Relaxed crystal structures

Ti5W3In2 (P63/mmc), relaxed in r2SCAN:
{"group": "P6_3/mmc", "cell": {"a": 5.12, "c": 16.079}, "sites": [["Ti", "2a", 0, 0, 0], ["Ti", "4e", 0, 0, 0.1595], ["Ti", "4f", "1/3", "2/3", 0.0941], ["W", "6h", 0.4976, 0.9952, 0.25], ["In", "4f", "1/3", "2/3", 0.5889]]}

Ti5W3In2 (P4/mmm), relaxed in r2SCAN:
{"group": "P4/mmm", "cell": {"a": 3.273, "c": 16.018}, "sites": [["W", "1a", 0, 0, 0], ["Ti", "2h", 0.5, 0.5, 0.0885], ["In", "2g", 0, 0, 0.2027], ["Ti", "2h", 0.5, 0.5, 0.3167], ["W", "2g", 0, 0, 0.402], ["Ti", "1d", 0.5, 0.5, 0.5]]}

Ti5W3In2 (P4/m), relaxed in r2SCAN:
{"group": "P4/m", "cell": {"a": 7.271, "c": 6.466}, "sites": [["W", "1a", 0, 0, 0], ["W", "4j", 0.1998, 0.4021, 0], ["W", "1b", 0, 0, 0.5], ["In", "4k", 0.195, 0.3974, 0.5], ["Ti", "2h", 0.5, 0.5, 0.22], ["Ti", "8l", 0.2892, 0.0969, 0.229]]}

Ti5W3In2 (P4/mmm), relaxed in r2SCAN:
{"group": "P4/mmm", "cell": {"a": 3.241, "c": 16.519}, "sites": [["W", "1a", 0, 0, 0], ["W", "2h", 0.5, 0.5, 0.0944], ["Ti", "2g", 0, 0, 0.1823], ["In", "2h", 0.5, 0.5, 0.2923], ["Ti", "2g", 0, 0, 0.4027], ["Ti", "1d", 0.5, 0.5, 0.5]]}

Ti5W3In2 (P4/nmm), relaxed in r2SCAN:
{"group": "P4/nmm", "origin": 2, "cell": {"a": 3.259, "c": 32.43}, "sites": [["W", "2c", 0.25, 0.25, 0.0233], ["Ti", "2c", 0.25, 0.25, 0.9301], ["In", "2c", 0.25, 0.25, 0.1251], ["Ti", "2c", 0.25, 0.25, 0.8191], ["W", "2c", 0.25, 0.25, 0.2251], ["Ti", "2c", 0.25, 0.25, 0.731], ["In", "2c", 0.25, 0.25, 0.3256], ["Ti", "2c", 0.25, 0.25, 0.6176], ["W", "2c", 0.25, 0.25, 0.426], ["Ti", "2c", 0.25, 0.25, 0.5285]]}

Ti5W3In2 (R-3m), relaxed in r2SCAN:
{"group": "R-3m", "cell": {"a": 4.56, "c": 28.074}, "sites": [["W", "3a", 0, 0, 0], ["Ti", "6c", 0, 0, 0.1058], ["W", "6c", 0, 0, 0.2014], ["Ti", "6c", 0, 0, 0.3001], ["In", "6c", 0, 0, 0.4004], ["Ti", "3b", 0, 0, 0.5]]}

Ti5W3In2 (Pmmm), relaxed in r2SCAN:
{"group": "Pmmm", "cell": {"a": 4.612, "b": 4.612, "c": 16.161}, "sites": [["Ti", "1a", 0, 0, 0], ["W", "1f", 0.5, 0.5, 0], ["W", "2r", 0, 0.5, 0.0961], ["W", "2s", 0.5, 0, 0.0962], ["Ti", "2q", 0, 0, 0.1832], ["Ti", "2t", 0.5, 0.5, 0.1843], ["In", "2r", 0, 0.5, 0.2961], ["In", "2s", 0.5, 0, 0.2961], ["Ti", "2q", 0, 0, 0.4088], ["Ti", "2t", 0.5, 0.5, 0.4087], ["W", "1g", 0, 0.5, 0.5], ["Ti", "1d", 0.5, 0, 0.5]]}

Ti5W3In2 (P4/mmm), relaxed in r2SCAN:
{"group": "P4/mmm", "cell": {"a": 3.268, "c": 64.395}, "sites": [["W", "1a", 0, 0, 0], ["W", "2h", 0.5, 0.5, 0.0239], ["Ti", "2g", 0, 0, 0.0471], ["Ti", "2h", 0.5, 0.5, 0.0748], ["W", "2g", 0, 0, 0.0975], ["Ti", "2h", 0.5, 0.5, 0.1195], ["In", "2g", 0, 0, 0.1479], ["Ti", "2h", 0.5, 0.5, 0.1762], ["W", "2g", 0, 0, 0.1983], ["Ti", "2h", 0.5, 0.5, 0.2205], ["In", "2g", 0, 0, 0.2486], ["Ti", "2h", 0.5, 0.5, 0.2767], ["W", "2g", 0, 0, 0.2989], ["Ti", "2h", 0.5, 0.5, 0.3211], ["In", "2g", 0, 0, 0.3492], ["Ti", "2h", 0.5, 0.5, 0.3773], ["W", "2g", 0, 0, 0.3994], ["Ti", "2h", 0.5, 0.5, 0.4216], ["In", "2g", 0, 0, 0.4497], ["Ti", "2h", 0.5, 0.5, 0.4778], ["W", "1b", 0, 0, 0.5]]}

Ti5W3In2 (Pmmm), relaxed in r2SCAN:
{"group": "Pmmm", "cell": {"a": 4.62, "b": 4.625, "c": 64.217}, "sites": [["Ti", "1a", 0, 0, 0], ["Ti", "1f", 0.5, 0.5, 0], ["Ti", "2r", 0, 0.5, 0.025], ["W", "2s", 0.5, 0, 0.0253], ["Ti", "2q", 0, 0, 0.0482], ["W", "2t", 0.5, 0.5, 0.048], ["Ti", "2r", 0, 0.5, 0.073], ["W", "2s", 0.5, 0, 0.0735], ["W", "2q", 0, 0, 0.0962], ["W", "2t", 0.5, 0.5, 0.0968], ["Ti", "2r", 0, 0.5, 0.1188], ["Ti", "2s", 0.5, 0, 0.119], ["In", "2q", 0, 0, 0.1472], ["In", "2t", 0.5, 0.5, 0.1471], ["Ti", "2r", 0, 0.5, 0.1755], ["Ti", "2s", 0.5, 0, 0.1755], ["W", "2q", 0, 0, 0.1976], ["W", "2t", 0.5, 0.5, 0.1976], ["Ti", "2r", 0, 0.5, 0.2198], ["Ti", "2s", 0.5, 0, 0.2198], ["In", "2q", 0, 0, 0.248], ["In", "2t", 0.5, 0.5, 0.248], ["Ti", "2r", 0, 0.5, 0.2762], ["Ti", "2s", 0.5, 0, 0.2762], ["W", "2q", 0, 0, 0.2984], ["W", "2t", 0.5, 0.5, 0.2984], ["Ti", "2r", 0, 0.5, 0.3206], ["Ti", "2s", 0.5, 0, 0.3206], ["In", "2q", 0, 0, 0.3488], ["In", "2t", 0.5, 0.5, 0.3488], ["Ti", "2r", 0, 0.5, 0.377], ["Ti", "2s", 0.5, 0, 0.377], ["W", "2q", 0, 0, 0.3992], ["W", "2t", 0.5, 0.5, 0.3992], ["Ti", "2r", 0, 0.5, 0.4214], ["Ti", "2s", 0.5, 0, 0.4214], ["In", "2q", 0, 0, 0.4496], ["In", "2t", 0.5, 0.5, 0.4496], ["Ti", "2r", 0, 0.5, 0.4778], ["Ti", "2s", 0.5, 0, 0.4778], ["W", "1c", 0, 0, 0.5], ["W", "1h", 0.5, 0.5, 0.5]]}

Ti5W3In2 (Cmmm), relaxed in r2SCAN:
{"group": "Cmmm", "cell": {"a": 32.573, "b": 6.431, "c": 3.268}, "sites": [["In", "4g", 0.0503, 0, 0], ["In", "4g", 0.1529, 0, 0], ["W", "4g", 0.2494, 0, 0], ["W", "4g", 0.3495, 0, 0], ["W", "4g", 0.4495, 0, 0], ["Ti", "4j", 0, 0.2789, 0.5], ["Ti", "8q", 0.1017, 0.2789, 0.5], ["Ti", "8q", 0.2041, 0.2681, 0.5]]}

Ti5W3In2 (Pmmm), relaxed in r2SCAN:
{"group": "Pmmm", "cell": {"a": 16.294, "b": 6.42, "c": 3.269}, "sites": [["W", "1a", 0, 0, 0], ["W", "2i", 0.1986, 0, 0], ["W", "2i", 0.3991, 0, 0], ["W", "1e", 0, 0.5, 0], ["In", "2k", 0.1952, 0.5, 0], ["In", "2k", 0.3991, 0.5, 0], ["Ti", "4z", 0.0921, 0.2384, 0.5], ["Ti", "4z", 0.2964, 0.2209, 0.5], ["Ti", "2p", 0.5, 0.2215, 0.5]]}

Ti5W3In2 (Cmmm), relaxed in r2SCAN:
{"group": "Cmmm", "cell": {"a": 65.169, "b": 6.408, "c": 3.274}, "sites": [["In", "4g", 0.0254, 0, 0], ["In", "4g", 0.0761, 0, 0], ["In", "4g", 0.1266, 0, 0], ["In", "4g", 0.1777, 0, 0], ["W", "4g", 0.2265, 0, 0], ["W", "4g", 0.2736, 0, 0], ["W", "4g", 0.3233, 0, 0], ["W", "4g", 0.3734, 0, 0], ["W", "4g", 0.424, 0, 0], ["W", "4g", 0.4747, 0, 0], ["Ti", "4j", 0, 0.2783, 0.5], ["Ti", "8q", 0.0507, 0.2781, 0.5], ["Ti", "8q", 0.1014, 0.2784, 0.5], ["Ti", "8q", 0.1523, 0.2783, 0.5], ["Ti", "8q", 0.2033, 0.2658, 0.5], ["Ti", "4f", 0.25, 0.25, 0.5]]}

Ti5W3In2 (Pmmm), relaxed in r2SCAN:
{"group": "Pmmm", "cell": {"a": 3.266, "b": 6.399, "c": 49.422}, "sites": [["Ti", "2m", 0, 0.2217, 0], ["Ti", "2s", 0.5, 0, 0.3028], ["Ti", "2t", 0.5, 0.5, 0.4379], ["Ti", "4u", 0, 0.2209, 0.2009], ["Ti", "4u", 0, 0.2216, 0.0669], ["Ti", "4u", 0, 0.2217, 0.134], ["Ti", "4u", 0, 0.2274, 0.267], ["Ti", "4u", 0, 0.2253, 0.4047], ["Ti", "4u", 0, 0.2284, 0.3387], ["W", "1d", 0.5, 0, 0.5], ["W", "1h", 0.5, 0.5, 0.5], ["W", "2s", 0.5, 0, 0.0335], ["W", "2s", 0.5, 0, 0.1005], ["W", "2s", 0.5, 0, 0.1675], ["W", "2s", 0.5, 0, 0.235], ["W", "2s", 0.5, 0, 0.37], ["W", "2s", 0.5, 0, 0.4375], ["W", "4u", 0, 0.249, 0.4684], ["In", "2t", 0.5, 0.5, 0.0334], ["In", "2t", 0.5, 0.5, 0.1004], ["In", "2t", 0.5, 0.5, 0.1676], ["In", "2t", 0.5, 0.5, 0.2338], ["In", "2t", 0.5, 0.5, 0.3028], ["In", "2t", 0.5, 0.5, 0.3729]]}
